Relaxed surfaces of Zn2Sn2AsP3 (C2)

Miller indices refer to the conventional cell with roughly a = 12.9 Å, b = 5.7 Å, c = 5.7 Å, beta = 116.5°. A slab's termination, or an adsorbate's site, needn't be the most stable one. Unless it was free, the lattice is the bulk crystal's, which may come from another functional.

A (100) slab with C added as an adsorbate (4 As, 1 C, 12 P, 8 Sn and 8 Zn atoms), relaxed in RPBE with the first 22 atoms held:
33
Lattice="5.828 0 0 0 11.6183 0 0 0 25.9465" pbc="T T F"
As 5.177 9.534 5.808
P 3.517 7.797 5.899
Sn 1.493 8.682 7.308
Sn 2.127 2.26 7.369
Zn 4.083 6.285 7.625
Zn 4.694 11.163 7.622
P 5.799 1.426 8.686
P 2.994 4.37 8.669
P 0.024 7.228 8.89
P 2.922 10.191 8.884
Zn 4.454 2.946 10.082
Zn 4.435 8.738 10.209
Sn 1.422 0.021 10.322
Sn 1.464 5.688 10.291
As 2.913 1.715 11.723
P 5.827 4.124 11.723
As 2.913 7.373 11.723
P 5.827 10.049 11.723
Sn 4.404 0.021 13.125
Sn 4.362 5.688 13.155
Zn 1.391 8.738 13.237
Zn 1.372 2.946 13.364
P 2.852 10.148 14.514
P 0.031 7.25 14.604
P 0.018 1.435 14.779
P 2.857 4.347 14.779
Zn 1.833 6.306 15.791
Zn 1.214 11.237 15.867
Sn 4.744 9.14 16.039
Sn 3.715 2.266 16.107
P 3.048 7.62 17.471
C 2.17 9.007 17.877
As 1.405 10.492 18.394

A (100) slab with C added as an adsorbate (4 As, 1 C, 12 P, 8 Sn and 8 Zn atoms), relaxed in RPBE with the first 22 atoms held:
33
Lattice="5.828 0 0 0 11.6183 0 0 0 25.9465" pbc="T T F"
As 5.177 9.534 5.808
P 3.517 7.797 5.899
Sn 1.493 8.682 7.308
Sn 2.127 2.26 7.369
Zn 4.083 6.285 7.625
Zn 4.694 11.163 7.622
P 5.799 1.426 8.686
P 2.994 4.37 8.669
P 0.024 7.228 8.89
P 2.922 10.191 8.884
Zn 4.454 2.946 10.082
Zn 4.435 8.738 10.209
Sn 1.422 0.021 10.322
Sn 1.464 5.688 10.291
As 2.913 1.715 11.723
P 5.827 4.124 11.723
As 2.913 7.373 11.723
P 5.827 10.049 11.723
Sn 4.404 0.021 13.125
Sn 4.362 5.688 13.155
Zn 1.391 8.738 13.237
Zn 1.372 2.946 13.364
P 2.836 10.237 14.571
P 0.063 1.396 14.732
P 3.137 3.936 14.662
P 5.594 7.494 14.725
Zn 1.797 5.348 15.718
Zn 1.03 11.14 15.792
C 0.711 6.848 16.1
Sn 3.786 1.874 16.151
Sn 3.921 8.763 16.399
P 1.342 7.71 17.46
As 0.249 9.843 17.698

A (100) slab with C added as an adsorbate (4 As, 1 C, 12 P, 8 Sn and 8 Zn atoms), relaxed in RPBE with the first 22 atoms held:
33
Lattice="5.828 0 0 0 11.6183 0 0 0 25.9465" pbc="T T F"
As 5.177 9.534 5.808
P 3.517 7.797 5.899
Sn 1.493 8.682 7.308
Sn 2.127 2.26 7.369
Zn 4.083 6.285 7.625
Zn 4.694 11.163 7.622
P 5.799 1.426 8.686
P 2.994 4.37 8.669
P 0.024 7.228 8.89
P 2.922 10.191 8.884
Zn 4.454 2.946 10.082
Zn 4.435 8.738 10.209
Sn 1.422 0.021 10.322
Sn 1.464 5.688 10.291
As 2.913 1.715 11.723
P 5.827 4.124 11.723
As 2.913 7.373 11.723
P 5.827 10.049 11.723
Sn 4.404 0.021 13.125
Sn 4.362 5.688 13.155
Zn 1.391 8.738 13.237
Zn 1.372 2.946 13.364
P 0.164 7.114 14.532
P 5.534 1.77 14.671
P 2.81 4.344 14.705
P 3.114 9.903 14.671
Zn 1.451 0.759 15.729
Zn 1.969 6.248 15.779
C 2.004 10.55 15.863
Sn 4.754 8.528 16.218
Sn 3.735 2.579 16.412
As 1.423 9.574 17.417
P 2.749 7.58 17.561

A (100) slab with C added as an adsorbate (4 As, 1 C, 12 P, 8 Sn and 8 Zn atoms), relaxed in RPBE with the first 22 atoms held:
33
Lattice="5.828 0 0 0 11.6183 0 0 0 25.9465" pbc="T T F"
As 5.177 9.534 5.808
P 3.517 7.797 5.899
Sn 1.493 8.682 7.308
Sn 2.127 2.26 7.369
Zn 4.083 6.285 7.625
Zn 4.694 11.163 7.622
P 5.799 1.426 8.686
P 2.994 4.37 8.669
P 0.024 7.228 8.89
P 2.922 10.191 8.884
Zn 4.454 2.946 10.082
Zn 4.435 8.738 10.209
Sn 1.422 0.021 10.322
Sn 1.464 5.688 10.291
As 2.913 1.715 11.723
P 5.827 4.124 11.723
As 2.913 7.373 11.723
P 5.827 10.049 11.723
Sn 4.404 0.021 13.125
Sn 4.362 5.688 13.155
Zn 1.391 8.738 13.237
Zn 1.372 2.946 13.364
P 0.024 7.206 14.615
P 2.876 10.194 14.581
P 0.034 1.439 14.721
P 2.883 4.268 14.739
Zn 1.854 6.124 15.806
Zn 1.151 11.241 15.869
Sn 3.728 2.182 16.069
Sn 4.315 8.713 16.162
C 2.686 7.554 17.034
P 1.218 7.887 17.765
As 0.165 10.095 17.805

A (100) slab with C added as an adsorbate (4 As, 1 C, 12 P, 8 Sn and 8 Zn atoms), relaxed in RPBE with the first 22 atoms held:
33
Lattice="5.828 0 0 0 11.6183 0 0 0 25.9465" pbc="T T F"
As 5.177 9.534 5.808
P 3.517 7.797 5.899
Sn 1.493 8.682 7.308
Sn 2.127 2.26 7.369
Zn 4.083 6.285 7.625
Zn 4.694 11.163 7.622
P 5.799 1.426 8.686
P 2.994 4.37 8.669
P 0.024 7.228 8.89
P 2.922 10.191 8.884
Zn 4.454 2.946 10.082
Zn 4.435 8.738 10.209
Sn 1.422 0.021 10.322
Sn 1.464 5.688 10.291
As 2.913 1.715 11.723
P 5.827 4.124 11.723
As 2.913 7.373 11.723
P 5.827 10.049 11.723
Sn 4.404 0.021 13.125
Sn 4.362 5.688 13.155
Zn 1.391 8.738 13.237
Zn 1.372 2.946 13.364
P 5.809 7.247 14.602
P 2.827 10.225 14.558
P 2.829 4.353 14.75
P 0.009 1.444 14.762
Zn 0.976 11.101 15.791
Zn 1.764 6.245 15.865
Sn 3.712 2.289 16.098
Sn 4.255 8.753 16.113
C 0.231 9.679 16.954
P 2.88 7.317 17.706
As 0.74 8.294 18.044

A (100) slab (4 As, 12 P, 8 Sn and 8 Zn atoms), relaxed in RPBE with the first 22 atoms held:
32
Lattice="5.828 0 0 0 11.6183 0 0 0 25.9465" pbc="T T F"
As 5.177 9.534 5.808
P 3.517 7.797 5.899
Sn 1.493 8.682 7.308
Sn 2.127 2.26 7.369
Zn 4.083 6.285 7.625
Zn 4.694 11.163 7.622
P 5.799 1.426 8.686
P 2.994 4.37 8.669
P 0.024 7.228 8.89
P 2.922 10.191 8.884
Zn 4.454 2.946 10.082
Zn 4.435 8.738 10.209
Sn 1.422 0.021 10.322
Sn 1.464 5.688 10.291
As 2.913 1.715 11.723
P 5.827 4.124 11.723
As 2.913 7.373 11.723
P 5.827 10.049 11.723
Sn 4.404 0.021 13.125
Sn 4.362 5.688 13.155
Zn 1.391 8.738 13.237
Zn 1.372 2.946 13.364
P 5.801 7.229 14.555
P 2.905 10.189 14.562
P 0.026 1.428 14.76
P 2.831 4.373 14.778
Zn 1.74 6.288 15.818
Zn 1.135 11.165 15.826
Sn 3.693 2.254 16.068
Sn 4.337 8.683 16.14
P 2.316 7.794 17.547
As 0.66 9.528 17.637

A (100) slab (6 As, 18 P, 12 Sn and 12 Zn atoms), relaxed in r2SCAN+rVV10 with the first 28 atoms held:
48
Lattice="5.688 0 0 0 11.3455 0 0 0 31.3702" pbc="T T F"
Zn 4.321 2.829 11.363
Sn 1.402 5.598 11.406
Zn 4.321 8.502 11.363
Sn 1.402 11.271 11.406
As 2.842 1.535 12.837
P 5.686 4.076 12.837
As 2.842 7.208 12.837
P 5.686 9.749 12.837
Zn 1.363 2.829 14.31
Sn 4.283 5.598 14.268
Zn 1.363 8.502 14.31
Sn 4.283 11.271 14.268
P 0.11 1.365 15.686
P 2.728 4.201 15.684
P 0.11 7.037 15.686
P 2.728 9.874 15.684
Sn 4.244 2.762 17.102
Zn 1.476 5.666 17.06
Sn 4.244 8.435 17.102
Zn 1.476 11.339 17.06
P 2.841 1.24 18.533
As 5.685 4.372 18.533
P 2.841 6.912 18.533
As 5.685 10.045 18.533
Sn 1.437 2.762 19.964
Zn 4.206 5.666 20.007
Sn 1.437 8.435 19.964
Zn 4.206 11.339 20.007
As 5.043 9.325 7.014
P 3.451 7.567 7.108
Sn 1.456 8.464 8.444
Sn 2.118 2.147 8.628
Zn 3.966 6.095 8.831
Zn 4.593 10.92 8.804
P 5.648 1.395 9.896
P 2.935 4.241 9.894
P 0.008 7.075 10.018
P 2.884 9.891 10.008
P 2.832 4.239 21.352
P 5.644 7.054 21.363
P 5.592 1.404 21.476
P 2.879 9.904 21.474
Zn 4.562 3.258 22.539
Zn 3.935 8.083 22.566
Sn 0.721 10.656 22.742
Sn 1.383 5.627 22.926
P 5.076 4.73 24.262
As 3.484 6.489 24.356

A (100) slab (6 As, 18 P, 12 Sn and 12 Zn atoms), relaxed in r2SCAN+rVV10:
48
Lattice="5.6728 0 0 0 11.376 0 0 0 31.3723" pbc="T T F"
P 0.806 9.133 7.123
P 4.935 10.753 7.109
Sn 2.891 9.929 8.469
Sn 3.639 4.92 8.565
Zn 5.365 0.942 8.775
Zn 0.331 7.602 8.798
P 4.382 2.811 9.839
As 1.381 5.641 9.833
P 4.267 8.492 10.062
As 1.438 11.362 10.1
Zn 0.018 4.173 11.34
Zn 5.63 9.889 11.442
Sn 2.924 1.536 11.46
Sn 2.814 7.083 11.492
P 1.439 3.014 12.845
P 4.308 5.523 12.8
P 4.297 11.289 12.834
P 1.388 8.633 12.864
Zn 2.84 4.335 14.223
Zn 2.811 10.009 14.183
Sn 0.067 1.412 14.252
Sn 0.017 7.064 14.274
As 4.119 2.839 15.686
P 1.581 5.684 15.694
As 4.072 8.527 15.686
P 1.581 11.37 15.678
Zn 2.84 1.343 17.15
Sn 0.067 4.266 17.12
Sn 0.017 9.99 17.099
Zn 2.811 7.045 17.19
P 1.439 2.664 18.527
P 4.297 5.765 18.538
P 1.388 8.421 18.508
P 4.308 0.155 18.573
Sn 2.924 4.142 19.912
Zn 5.63 7.165 19.93
Sn 2.814 9.971 19.881
Zn 0.018 1.505 20.033
As 1.438 5.692 21.272
P 4.267 8.562 21.311
As 1.381 0.037 21.54
P 4.382 2.867 21.533
Zn 5.365 4.736 22.597
Zn 0.331 9.452 22.574
Sn 3.639 0.758 22.807
Sn 2.891 7.125 22.903
P 0.806 7.921 24.249
P 4.935 6.301 24.263

A (11-1) slab (3 As, 9 P, 6 Sn and 6 Zn atoms), relaxed in r2SCAN+rVV10 with the first 8 atoms held:
24
Lattice="6.9711 0 0 -2.341 6.5648 0 0 0 24.5223" pbc="T T F"
As 2.837 4.025 11.157
Sn 5.252 0.047 11.279
Zn 0.503 3.272 11.285
P 0.643 0.913 11.366
P -0.537 4.185 13.206
Zn -0.544 6.558 13.213
Sn 4.074 3.296 13.314
P 4.029 0.771 13.366
As 0.652 0.697 7.013
P 3.077 4.113 7.017
Sn 0.956 3.175 7.691
Zn 3.129 6.302 7.737
Zn 4.026 3.305 9.068
P 4.113 0.924 9.202
Sn 1.76 0.003 9.275
P -0.692 4.045 9.348
As 0.455 0.719 15.182
Sn 0.6 3.301 15.304
Zn 5.065 0.007 15.399
P 2.951 4.196 15.391
Zn 4.358 3.027 16.847
Sn -0.21 6.411 16.922
P -0.52 3.988 17.449
P 4.276 0.803 17.517

A (001) slab (6 As, 18 P, 12 Sn and 12 Zn atoms), relaxed in r2SCAN+rVV10 with the first 22 atoms held:
48
Lattice="6.9711 0 0 2.3548 10.3639 0 0 0 29.5454" pbc="T T F"
Zn 0.517 0.223 11.564
Zn 5.18 5.405 11.564
As 7.514 5.028 12.228
As 5.206 10.21 12.228
Zn 4.133 1.833 12.893
Zn 1.825 7.015 12.893
P 6.364 1.224 13.399
P 4.056 6.406 13.399
Sn 7.588 3.298 14.156
Sn 5.28 8.48 14.156
P 2.978 2.684 14.773
P 7.641 7.866 14.773
Sn 4.102 4.85 15.389
Sn 8.764 10.032 15.389
P 6.462 4.372 16.146
P 4.154 9.554 16.146
Zn 2.839 1.257 16.652
Zn 7.502 6.439 16.652
As 5.173 0.88 17.317
As 2.865 6.062 17.317
Zn 6.455 2.867 17.982
Zn 4.147 8.049 17.982
As 8.707 9.307 7.139
Zn 1.034 0.352 8.116
P 4.553 0.149 8.155
P 1.77 5.23 8.203
Zn 6.468 5.438 8.535
Sn 5.439 2.665 8.832
Sn 2.647 7.489 8.991
P 5.119 6.954 9.628
P 0.683 1.785 9.824
Sn 1.957 3.887 10.335
Sn 6.47 9.08 10.253
P 4.264 3.291 11.047
P 8.761 8.517 11.111
P 6.319 7.309 18.434
P 1.752 2.273 18.521
Sn 7.444 9.401 19.122
Sn 2.958 4.355 19.321
P 2.877 9.007 19.727
P 5.384 3.773 19.997
Sn 1.294 0.876 20.62
Sn 6.642 6.079 20.629
Zn 5.545 1.667 21.156
P 6.103 10.187 21.197
Zn 3.387 7.369 21.274
P 2.024 5.426 21.412
As 5.62 8.026 22.267

A (210) slab (6 As, 18 P, 12 Sn and 12 Zn atoms), relaxed in r2SCAN+rVV10 with the first 16 atoms held:
48
Lattice="5.688 0 0 -0.0033 16.0789 0 0 0 24.5388" pbc="T T F"
Zn 4.321 0.986 11.213
As 5.685 11.158 11.16
Sn 4.283 4.998 11.3
P 0.11 7.019 11.281
Sn 4.244 9.008 11.291
Zn 4.206 13.116 11.283
P 5.571 15.057 11.28
P 5.686 2.91 11.369
As 2.842 1.117 13.17
Zn 1.476 7.024 13.223
Zn 1.363 3.075 13.292
P 2.728 5.016 13.29
Sn 1.437 11.036 13.31
P 2.953 13.057 13.291
Sn 1.399 15.046 13.301
P 2.841 8.948 13.379
P 0.23 6.944 7.04
As 0.127 15.118 6.971
P 0.112 2.968 7.057
P 0.172 10.978 7.095
Zn 4.78 4.972 7.612
Zn 4.601 1.1 7.674
Sn 4.641 8.869 7.69
Sn 4.591 13 7.731
As 2.85 5.131 9.118
Sn 1.352 2.991 9.191
Zn 1.304 7.046 9.198
Zn 1.462 10.999 9.167
P 2.939 1.006 9.282
P 2.705 8.999 9.271
Sn 1.419 15.098 9.265
P 2.768 12.952 9.389
As 5.603 7.141 15.144
P 0.103 2.974 15.297
Sn 4.237 4.926 15.325
Zn 4.205 9.144 15.332
P 5.555 11.085 15.3
Zn 4.227 13.094 15.339
Sn 4.225 0.975 15.414
P 5.678 14.971 15.403
Zn 1.809 2.95 16.883
Sn 1.786 7.037 16.858
Sn 1.78 11.163 16.918
Zn 1.817 15.157 16.881
P 2.925 1.025 17.508
P 2.95 4.957 17.505
P 3.052 9.07 17.469
As 3.082 13.18 17.59

A (30-1) slab (6 As, 18 P, 12 Sn and 12 Zn atoms), relaxed in r2SCAN+rVV10:
48
Lattice="5.6728 0 0 0 16.0981 0 0 0 24.5027" pbc="T T F"
P 4.224 1.893 6.994
As 4.152 6.03 6.96
P 4.286 14.12 6.957
P 4.245 10.086 7.07
Zn 5.322 12.151 7.558
Zn 5.401 16.05 7.622
Sn 5.405 3.874 7.666
Sn 5.516 8.068 7.708
Zn 2.956 1.997 9.024
P 1.55 0.092 9.114
Sn 3.041 14.137 9.083
P 1.68 4.015 9.236
Zn 2.952 6.005 9.221
As 1.382 12.126 9.244
Sn 2.969 10.103 9.26
P 1.621 7.956 9.414
P 4.415 6.097 11.112
As 4.22 2.012 11.188
Sn 0.166 16.06 11.232
Sn 0.184 4.025 11.296
Zn 0.076 8.062 11.254
P 4.513 10.074 11.256
Zn 0.09 12.102 11.346
P 4.355 14.019 11.282
P 1.677 0.009 13.246
Zn 2.912 2.021 13.249
Sn 3.021 6.058 13.207
P 1.519 12.162 13.22
Zn 2.927 14.079 13.157
As 1.383 8.071 13.315
Sn 3.003 10.121 13.271
P 1.578 3.986 13.39
P 4.457 2.127 15.089
Sn 0.133 16.078 15.243
Zn 0.116 4.078 15.281
P 4.516 6.068 15.266
As 4.218 14.055 15.258
P 4.387 9.991 15.389
Sn 0.204 12.044 15.42
Zn 0.12 8.085 15.479
Sn 2.679 2.015 16.794
Sn 2.568 6.209 16.837
Zn 2.565 10.131 16.881
Zn 2.485 14.03 16.944
P 1.408 16.095 17.432
As 1.315 4.053 17.542
P 1.387 8.19 17.509
P 1.45 12.061 17.546

A (201) slab (8 As, 24 P, 16 Sn and 16 Zn atoms), relaxed in r2SCAN+rVV10:
64
Lattice="5.6728 0 0 0 20.5209 0 0 0 26.9122" pbc="T T F"
P 3.641 2.955 7.521
P 1.614 8.745 7.696
P 4.266 19.004 7.798
Sn 0.755 11.197 8.049
Sn 3.08 0.653 8.199
As 1.825 4.271 8.279
As 4.345 15.023 8.309
Zn 3.159 17.109 8.728
Zn 0.155 7.448 8.769
Zn 5.584 2.834 9.103
P 4.272 11.162 9.416
Zn 3.098 13.256 9.351
P 1.183 0.919 9.755
Sn 2.94 9.052 9.827
Sn 5.633 19.269 9.917
P 1.49 17.332 10.34
P 4.337 7.003 10.394
Sn 5.597 15.363 10.54
Sn 2.795 4.943 10.615
P 1.401 13.332 10.969
P 4.328 3.036 11.12
Zn 5.627 11.501 11.381
Zn 2.772 1.268 11.564
As 1.272 9.443 11.789
As 4.028 19.7 11.922
Zn 0.003 7.407 12.333
Zn 2.723 17.658 12.345
P 1.462 5.586 12.69
P 4.235 15.86 12.651
Sn 2.826 13.809 13.017
Sn 0.036 3.546 13.135
P 4.375 11.822 13.354
P 1.538 1.571 13.558
Sn 2.873 9.847 13.778
Sn 5.662 20.106 13.895
P 4.298 7.808 14.223
P 1.399 18.054 14.261
Zn 2.839 5.986 14.58
Zn 5.559 16.256 14.568
As 1.192 14.214 14.99
As 4.108 3.951 15.123
Zn 5.608 12.125 15.349
Zn 2.79 1.892 15.531
P 1.491 10.357 15.792
P 4.237 0.062 15.943
Sn 5.631 8.45 16.298
Sn 2.761 18.551 16.372
P 1.5 6.39 16.518
P 4.326 16.582 16.572
Sn 2.797 14.646 16.995
Sn 0.103 4.341 17.085
P 4.019 12.475 17.157
P 1.436 2.231 17.496
Zn 0.262 0.137 17.561
Zn 2.748 10.559 17.809
Zn 2.992 5.945 18.143
Zn 0.323 16.806 18.184
As 4.662 9.122 18.634
As 1.509 18.891 18.603
Sn 0.244 12.74 18.714
Sn 3.592 2.197 18.863
P 1.43 14.91 19.114
P 4.45 4.649 19.217
P 0.805 10.438 19.391

A (101) slab (6 As, 18 P, 12 Sn and 12 Zn atoms), relaxed in r2SCAN+rVV10:
48
Lattice="5.6728 0 0 0 16.1028 0 0 0 24.5027" pbc="T T F"
As 1.482 4.037 6.85
P 1.589 0.09 6.989
P 1.584 12.071 7.028
P 1.504 8.027 7.088
Zn 0.357 2.01 7.582
Zn 0.347 6.008 7.649
Sn 0.403 14.203 7.632
Sn 0.307 10.086 7.75
Zn 2.715 0.095 9.108
P 4.221 1.929 9.093
Sn 2.766 4.013 9.065
Sn 2.839 7.98 9.242
Zn 2.744 12.018 9.177
As 4.044 14.095 9.221
P 4.347 5.992 9.271
P 4.156 10.141 9.415
P 1.361 12.007 11.137
Sn 5.64 2.022 11.188
P 1.502 16.101 11.179
P 1.417 4.083 11.253
Zn 5.584 5.919 11.299
As 1.215 8.027 11.271
Zn 5.607 10.115 11.343
Sn 5.637 14.107 11.302
As 4.052 2.01 13.232
Zn 2.747 4.118 13.204
P 4.254 5.954 13.25
Sn 2.801 12.032 13.201
Zn 2.771 16.024 13.16
Sn 2.804 8.014 13.315
P 4.339 10.039 13.323
P 4.197 14.133 13.366
P 1.319 15.998 15.087
P 1.511 4.045 15.232
Sn 0.002 2.057 15.261
As 1.207 12.045 15.282
Zn 5.58 14.122 15.325
Sn 5.603 6.023 15.437
P 1.384 8.107 15.41
Zn 5.552 9.942 15.395
Sn 3.143 16.054 16.753
Zn 3.183 4.028 16.854
Zn 3.194 8.027 16.921
Sn 3.24 11.936 16.87
P 4.341 2.009 17.415
P 4.425 9.947 17.514
P 4.42 14.069 17.475
As 4.318 6 17.652

A (010) slab (4 As, 12 P, 8 Sn and 8 Zn atoms), relaxed in r2SCAN+rVV10 with the first 12 atoms held:
32
Lattice="5.688 0 0 -0.0033 11.3935 0 0 0 25.6255" pbc="T T F"
As 2.842 5.697 11.27
P 5.574 2.847 11.441
P 0.11 8.546 11.441
P 2.844 0 11.566
Zn 4.209 1.474 12.813
Zn 1.476 9.92 12.813
Sn 1.402 4.266 12.88
Sn 4.283 7.128 12.88
As 0 0 14.107
P 2.956 2.849 14.278
P 2.728 8.544 14.278
P -0.002 5.697 14.403
Sn 4.158 6.903 6.851
Sn 2.09 4.904 7.779
Zn 1.438 9.937 8.107
As 5.513 0.191 8.312
P 3.05 2.753 8.497
P 5.607 5.72 8.69
P 2.9 8.366 8.663
Sn 1.451 1.482 9.995
Zn 4.349 4.161 9.957
Zn 1.301 7.16 10.003
Sn 4.292 10.001 10.044
Sn 1.435 1.438 15.746
Zn 4.494 4.057 15.714
Zn 1.484 7.112 15.734
Sn 4.193 9.945 15.749
As 3.618 6.287 16.755
P 5.162 7.824 16.901
P 0.218 3.016 17.269
P 2.724 11.285 17.321
Zn 4.326 1.47 17.47

A (40-1) slab (8 As, 24 P, 16 Sn and 16 Zn atoms), relaxed in r2SCAN+rVV10 with the first 22 atoms held:
64
Lattice="5.6728 0 0 0 20.5153 0 0 0 26.9157" pbc="T T F"
Zn 2.843 1.209 11.411
Zn 0.007 11.466 11.411
P 1.597 3.162 11.878
P 4.433 13.42 11.878
Zn 2.843 5.116 12.346
Zn 0.007 15.374 12.346
P 1.472 7.014 12.73
P 4.308 17.272 12.73
Sn 2.911 9.062 13.068
Sn 0.075 19.32 13.068
As 4.137 0.797 13.458
As 1.301 11.055 13.458
Sn 0.075 2.79 13.848
Sn 2.911 13.047 13.848
P 4.308 4.838 14.186
P 1.472 15.096 14.186
Zn 0.007 6.736 14.57
Zn 2.843 16.994 14.57
P 4.433 8.69 15.037
P 1.597 18.947 15.037
Zn 2.843 0.386 15.505
Zn 0.007 10.643 15.505
Sn 0.567 12.804 7.279
As 2.263 19.595 7.434
P 4.119 14.231 7.748
P 1.46 3.757 7.75
Sn 2.723 1.581 8.076
P 1.359 7.859 8.462
Zn 5.018 16.24 8.483
Zn 2.436 5.786 8.627
P 4.09 18.488 8.59
Zn 0.204 19.945 9.158
Zn 2.534 9.596 9.452
P 1.41 11.724 9.505
P 4.562 1.379 9.693
Sn 0.104 3.557 9.884
Sn 2.886 13.76 9.889
As 1.207 15.843 10.201
As 4.17 5.531 10.296
Sn 0.133 7.539 10.601
Sn 2.879 17.795 10.726
P 4.308 9.563 11.008
P 1.482 19.818 11.093
P 4.319 12.549 15.822
P 1.471 2.289 15.908
Sn 0.043 14.572 16.19
Sn 2.97 4.313 16.315
As 1.334 6.321 16.62
As 4.043 16.524 16.715
Sn 2.941 8.296 17.032
Sn 0.05 18.608 17.027
P 1.726 10.473 17.223
P 4.246 0.128 17.411
Zn 5.37 2.256 17.463
Zn 3.04 12.423 17.758
Zn 5.273 6.066 18.289
P 1.254 13.879 18.326
Zn 2.182 16.128 18.433
P 4.196 3.993 18.453
Sn 5.56 10.271 18.839
P 4.296 8.095 19.166
P 1.282 18.137 19.168
As 5.099 12.773 19.481
Sn 3.404 19.563 19.637

A (11-1) slab (3 As, 9 P, 6 Sn and 6 Zn atoms), relaxed in r2SCAN+rVV10 with the first 8 atoms held:
24
Lattice="6.9711 0 0 -2.341 6.5648 0 0 0 24.4899" pbc="T T F"
P -0.537 4.185 11.157
Zn -0.544 6.558 11.163
P 4.029 0.771 11.316
Sn 4.074 3.296 11.265
As 0.516 0.734 13.124
Sn 0.589 3.321 13.246
P 2.951 4.187 13.333
Zn 2.811 6.546 13.252
P -0.454 3.966 6.996
P 4.212 0.813 7.068
Zn 4.473 3.095 7.615
Sn -0.318 6.304 7.636
Zn 0.442 3.346 9.139
As 2.819 4.016 9.11
Sn 5.265 0.036 9.222
P 0.63 0.969 9.295
P 4.106 0.955 15.173
Zn 4.024 3.35 15.314
P -0.654 4.043 15.32
Sn -0.562 6.563 15.298
Zn 0.877 3.084 16.786
Sn 3.166 6.285 16.827
P 0.696 0.817 17.414
As 3.008 3.893 17.557

A (110) slab (6 As, 18 P, 12 Sn and 12 Zn atoms), relaxed in r2SCAN+rVV10 with the first 22 atoms held:
48
Lattice="6.9711 0 0 -2.3272 10.385 0 0 0 29.5144" pbc="T T F"
P 2.942 5.04 11.603
P -1.707 10.232 11.603
Zn 6.468 1.845 12.218
Zn 1.819 7.038 12.218
As 4.134 1.269 12.72
As -0.516 6.461 12.72
Sn 2.897 3.4 13.523
Sn -1.752 8.592 13.523
P 0.537 2.753 14.143
P 2.859 7.945 14.143
Sn -0.589 4.917 14.799
Sn 1.733 10.109 14.799
P 4.02 4.435 15.524
P -0.629 9.627 15.524
Zn 0.544 1.254 15.983
Zn 2.866 6.446 15.983
P 5.283 0.879 16.681
P 0.634 6.072 16.681
Zn 4.16 2.877 17.296
Zn -0.489 8.07 17.296
As 1.825 2.301 17.798
As 4.147 7.493 17.798
As 1.57 5.283 7.488
As 0.913 0.64 7.891
Zn 3.641 6.125 8.04
Sn 0.631 7.848 8.014
Sn 5.503 1.729 8.576
P 2.576 1.602 9.062
P 5.355 7.038 9.14
Sn 1.626 3.905 9.711
Sn 4.084 9.183 9.673
P 1.71 8.52 10.338
P -0.734 3.364 10.401
Zn 2.869 0.098 10.927
Zn 5.154 5.42 10.893
Sn 0.536 4.435 18.594
Sn 2.995 9.62 18.565
P 0.633 9.031 19.161
P 5.18 3.773 19.363
Sn 1.827 0.759 19.896
Sn 4.037 6.228 20.052
P 1.522 5.66 20.65
P 4.216 10.247 20.716
Zn 4.974 1.918 20.82
Zn -0.056 7.564 20.816
Zn 2.162 3.658 21.509
P 4.773 8.165 21.649
P 2.968 1.631 21.976

A (110) slab (6 As, 18 P, 12 Sn and 12 Zn atoms), relaxed in r2SCAN+rVV10 with the first 22 atoms held:
48
Lattice="6.9711 0 0 -2.3272 10.385 0 0 0 29.5144" pbc="T T F"
P 2.942 5.04 11.603
P -1.707 10.232 11.603
Zn 6.468 1.845 12.218
Zn 1.819 7.038 12.218
As 4.134 1.269 12.72
As -0.516 6.461 12.72
Sn 2.897 3.4 13.523
Sn -1.752 8.592 13.523
P 0.537 2.753 14.143
P 2.859 7.945 14.143
Sn -0.589 4.917 14.799
Sn 1.733 10.109 14.799
P 4.02 4.435 15.524
P -0.629 9.627 15.524
Zn 0.544 1.254 15.983
Zn 2.866 6.446 15.983
P 5.283 0.879 16.681
P 0.634 6.072 16.681
Zn 4.16 2.877 17.296
Zn -0.489 8.07 17.296
As 1.825 2.301 17.798
As 4.147 7.493 17.798
As 1.584 5.269 7.489
As 0.843 0.616 7.89
Zn 3.657 6.107 8.042
Sn 0.64 7.835 8.013
Sn 5.458 1.874 8.477
P 2.529 1.564 9.076
P 5.364 7.031 9.143
Sn 1.628 3.894 9.715
Sn 4.099 9.182 9.663
P 1.722 8.522 10.332
P -0.738 3.372 10.405
Zn 2.872 0.091 10.934
Zn 5.157 5.421 10.896
Sn 0.537 4.437 18.594
Sn 2.999 9.621 18.567
P 0.635 9.032 19.159
P 5.181 3.772 19.351
Sn 1.833 0.762 19.897
Sn 4.037 6.23 20.06
P 1.514 5.668 20.65
P 4.222 10.256 20.719
Zn 4.977 1.926 20.821
Zn -0.064 7.575 20.82
Zn 2.162 3.667 21.506
P 4.769 8.186 21.658
P 2.971 1.64 21.974

A (001) slab (6 As, 18 P, 12 Sn and 12 Zn atoms), relaxed in r2SCAN+rVV10:
48
Lattice="5.6728 0 0 0 12.7359 0 0 0 29.5454" pbc="T T F"
As 0.689 11.989 7.339
P 1.333 3.768 8.085
Zn 0.222 1.64 8.251
P 4.7 10.477 8.34
Zn 3.76 8.01 8.393
Sn 5.542 5.88 8.82
Sn 2.718 12.019 9.103
P 1.708 7.633 9.594
P 4.146 1.281 9.714
Sn 2.725 3.325 10.173
Sn 0.244 9.573 10.415
P 4.303 5.15 10.97
P 1.498 11.546 11.238
Zn 5.579 0.584 11.544
Zn 2.83 6.887 11.549
As 1.247 2.562 12.18
As 4.149 8.877 12.208
Zn 5.625 4.529 12.826
Zn 2.899 10.86 12.998
P 1.432 6.316 13.379
P 4.323 12.674 13.438
Sn 2.893 1.908 14.095
Sn 0.05 8.268 14.184
P 4.408 3.832 14.72
P 1.572 10.161 14.826
Sn 2.886 5.726 15.362
Sn 0.056 12.085 15.451
P 1.487 1.319 16.107
P 4.269 7.678 16.166
Zn 0.062 3.133 16.547
Zn 2.789 9.464 16.719
As 1.313 5.117 17.337
As 4.083 11.431 17.365
Zn 2.743 0.673 18.001
Zn 5.667 7.106 17.997
P 4.334 2.448 18.308
P 1.466 8.843 18.575
Sn 3.081 4.42 19.13
Sn 5.562 10.668 19.373
P 1.31 12.713 19.831
P 4.545 6.361 19.951
Sn 5.554 1.974 20.443
Sn 2.705 8.113 20.726
P 1.864 3.517 21.206
Zn 0.923 5.983 21.153
Zn 3.059 12.353 21.294
P 4.17 10.225 21.461
As 3.525 2.004 22.207
